Relaxed surfaces of Co2FeSi (Fm-3m)

Miller indices refer to the conventional cell with roughly a = 5.6 Å. A slab's termination, or an adsorbate's site, needn't be the most stable one. Unless it was free, the lattice is the bulk crystal's, which may come from another functional.

A (110) slab (8 Co, 4 Fe and 4 Si atoms, net moment 20.7 μB), relaxed in RPBE:
16
Lattice="4.0116 0 0 0 5.6733 0 0 0 20.1574" pbc="T T F"
Fe 0 2.837 7.032
Si 0 0 7.054
Co 2.006 1.375 7.176
Co 2.006 4.298 7.176
Si 2.006 2.837 9.045
Fe 2.006 0 9.094
Co 0 1.417 9.084
Co 0 4.256 9.084
Si 0 0 11.112
Co 2.006 1.42 11.074
Fe 0 2.837 11.063
Co 2.006 4.254 11.074
Co 0 1.461 12.981
Co 0 4.212 12.981
Fe 2.006 0 13.126
Si 2.006 2.837 13.103

A (110) slab with H added as an adsorbate (16 Co, 8 Fe, 1 H and 8 Si atoms, net moment 40.9 μB), relaxed in RPBE with the first 16 atoms held:
33
Lattice="4.0116 5.6733 0 -4.0116 5.6733 0 0 0 20.1574" pbc="T T F"
Si 0 0 5.804
Fe 0 2.837 5.782
Si 0 5.673 5.804
Fe 0 8.51 5.782
Co -2.006 4.298 5.926
Co 2.006 4.298 5.926
Co -2.006 7.049 5.926
Co 2.006 7.049 5.926
Co 0 1.417 7.834
Si -2.006 2.837 7.795
Si 2.006 2.837 7.795
Co 0 4.256 7.834
Fe -2.006 5.673 7.844
Fe 2.006 5.673 7.844
Co 0 7.09 7.834
Co 0 9.93 7.834
Fe 0 2.842 9.817
Co -2.006 4.258 9.825
Co 2.006 4.258 9.825
Si 0 5.673 9.825
Co -2.006 7.089 9.825
Co 2.006 7.089 9.825
Fe 0 8.505 9.817
Si 0 0 9.864
Co 0 1.454 11.725
Co 0 4.252 11.73
Co 0 7.094 11.73
Co 0 9.892 11.725
Si -2.006 2.836 11.837
Si 2.006 2.836 11.837
Fe -2.016 5.673 11.925
Fe 2.016 5.673 11.925
H 0 5.673 12.738

A (110) slab with H added as an adsorbate (16 Co, 8 Fe, 1 H and 8 Si atoms, net moment 40.9 μB), relaxed in RPBE with the first 16 atoms held:
33
Lattice="4.0116 5.6733 0 -4.0116 5.6733 0 0 0 20.1574" pbc="T T F"
Si 0 0 5.804
Fe 0 2.837 5.782
Si 0 5.673 5.804
Fe 0 8.51 5.782
Co -2.006 4.298 5.926
Co 2.006 4.298 5.926
Co -2.006 7.049 5.926
Co 2.006 7.049 5.926
Co 0 1.417 7.834
Si -2.006 2.837 7.795
Si 2.006 2.837 7.795
Co 0 4.256 7.834
Fe -2.006 5.673 7.844
Fe 2.006 5.673 7.844
Co 0 7.09 7.834
Co 0 9.93 7.834
Fe -0.001 2.847 9.82
Co -2.009 4.257 9.822
Co 2.006 4.257 9.823
Si 0 5.673 9.824
Co -2.009 7.09 9.822
Co 2.006 7.09 9.823
Fe -0.001 8.5 9.82
Si -4.009 5.673 9.864
Co 0.001 1.461 11.722
Co 0.001 4.262 11.731
Co 0.001 7.085 11.731
Co 0.001 9.886 11.722
Si 2.003 2.839 11.832
Si 2.003 8.508 11.832
Fe -2.019 5.673 11.921
Fe 2.029 5.673 11.913
H -0.25 5.673 12.731

A (110) slab with OH added as an adsorbate (16 Co, 8 Fe, 1 H, 1 O and 8 Si atoms, net moment 41.2 μB), relaxed in RPBE with the first 16 atoms held:
34
Lattice="4.0116 5.6733 0 -4.0116 5.6733 0 0 0 20.1574" pbc="T T F"
Si 0 0 5.804
Fe 0 2.837 5.782
Si 0 5.673 5.804
Fe 0 8.51 5.782
Co -2.006 4.298 5.926
Co 2.006 4.298 5.926
Co -2.006 7.049 5.926
Co 2.006 7.049 5.926
Co 0 1.417 7.834
Si -2.006 2.837 7.795
Si 2.006 2.837 7.795
Co 0 4.256 7.834
Fe -2.006 5.673 7.844
Fe 2.006 5.673 7.844
Co 0 7.09 7.834
Co 0 9.93 7.834
Fe 0.003 2.83 9.819
Co -2.01 4.261 9.839
Co 2.018 4.262 9.824
Si -4.004 5.673 9.828
Si -0.008 5.673 9.846
Co -2.01 7.085 9.839
Co 2.018 7.085 9.824
Fe 0.003 8.516 9.819
Co -0.008 1.441 11.73
Co 0.003 4.23 11.712
Co 0.003 7.117 11.712
Co -0.008 9.905 11.73
Si 2.019 2.865 11.809
Si 2.02 8.482 11.809
Fe 1.953 5.673 11.901
Fe -1.941 5.673 11.972
O -3.557 5.674 13.209
H -3.559 5.674 14.179

A (110) slab with OH added as an adsorbate (16 Co, 8 Fe, 1 H, 1 O and 8 Si atoms, net moment 41 μB), relaxed in RPBE with the first 16 atoms held:
34
Lattice="4.0116 5.6733 0 -4.0116 5.6733 0 0 0 20.1574" pbc="T T F"
Si 0 0 5.804
Fe 0 2.837 5.782
Si 0 5.673 5.804
Fe 0 8.51 5.782
Co -2.006 4.298 5.926
Co 2.006 4.298 5.926
Co -2.006 7.049 5.926
Co 2.006 7.049 5.926
Co 0 1.417 7.834
Si -2.006 2.837 7.795
Si 2.006 2.837 7.795
Co 0 4.256 7.834
Fe -2.006 5.673 7.844
Fe 2.006 5.673 7.844
Co 0 7.09 7.834
Co 0 9.93 7.834
Fe -0.001 2.86 9.844
Co -2 4.266 9.849
Co 1.991 4.256 9.825
Co -2.01 7.088 9.829
Co 2.008 7.08 9.794
Fe -0.003 8.517 9.795
Si -3.994 5.673 9.855
Si -0.012 5.66 9.851
Co 0.009 1.446 11.72
Co 0.006 7.147 11.673
Co 0.019 9.884 11.714
Si 2.006 2.852 11.824
Co 0.026 4.278 11.817
Si 1.995 8.429 11.777
Fe 2.047 5.68 11.852
Fe -2.011 5.719 12.02
O -0.928 5.016 13.5
H -0.391 5.666 13.987

A (110) slab with OH added as an adsorbate (16 Co, 8 Fe, 1 H, 1 O and 8 Si atoms, net moment 41.4 μB), relaxed in RPBE with the first 16 atoms held:
34
Lattice="4.0116 5.6733 0 -4.0116 5.6733 0 0 0 20.1574" pbc="T T F"
Si 0 0 5.804
Fe 0 2.837 5.782
Si 0 5.673 5.804
Fe 0 8.51 5.782
Co -2.006 4.298 5.926
Co 2.006 4.298 5.926
Co -2.006 7.049 5.926
Co 2.006 7.049 5.926
Co 0 1.417 7.834
Si -2.006 2.837 7.795
Si 2.006 2.837 7.795
Co 0 4.256 7.834
Fe -2.006 5.673 7.844
Fe 2.006 5.673 7.844
Co 0 7.09 7.834
Co 0 9.93 7.834
Si 0 0 9.835
Fe 0 2.823 9.809
Co -1.993 4.267 9.84
Co 1.993 4.267 9.84
Si 0 5.673 9.839
Co -1.993 7.079 9.84
Co 1.993 7.079 9.84
Fe 0 8.523 9.809
Co 0 1.401 11.71
Co 0 4.138 11.723
Co 0 7.208 11.724
Co 0 9.945 11.71
Si -2.006 2.837 11.813
Si 2.006 2.837 11.813
Fe -1.997 5.673 11.964
Fe 1.997 5.673 11.964
O 0 5.671 13.139
H 0 5.67 14.11

A (110) slab (16 Co, 8 Fe and 8 Si atoms, net moment 41.1 μB), relaxed in RPBE with the first 16 atoms held:
32
Lattice="4.0116 5.6733 0 -4.0116 5.6733 0 0 0 20.1574" pbc="T T F"
Si 0 0 5.804
Fe 0 2.837 5.782
Si 0 5.673 5.804
Fe 0 8.51 5.782
Co -2.006 4.298 5.926
Co 2.006 4.298 5.926
Co -2.006 7.049 5.926
Co 2.006 7.049 5.926
Co 0 1.417 7.834
Si -2.006 2.837 7.795
Si 2.006 2.837 7.795
Co 0 4.256 7.834
Fe -2.006 5.673 7.844
Fe 2.006 5.673 7.844
Co 0 7.09 7.834
Co 0 9.93 7.834
Fe 0 2.836 9.815
Co -2.006 4.255 9.823
Co 2.007 4.254 9.822
Co -2.006 7.091 9.823
Co 2.007 7.093 9.822
Fe 0 8.51 9.814
Si 0 0 9.862
Si 0.001 5.673 9.86
Co -0.003 1.459 11.732
Co 0.001 4.215 11.729
Co 0.001 7.132 11.729
Co -0.003 9.887 11.731
Si -2.007 2.839 11.848
Si 2.005 2.835 11.847
Fe -2.006 5.673 11.878
Fe 2.005 5.673 11.876
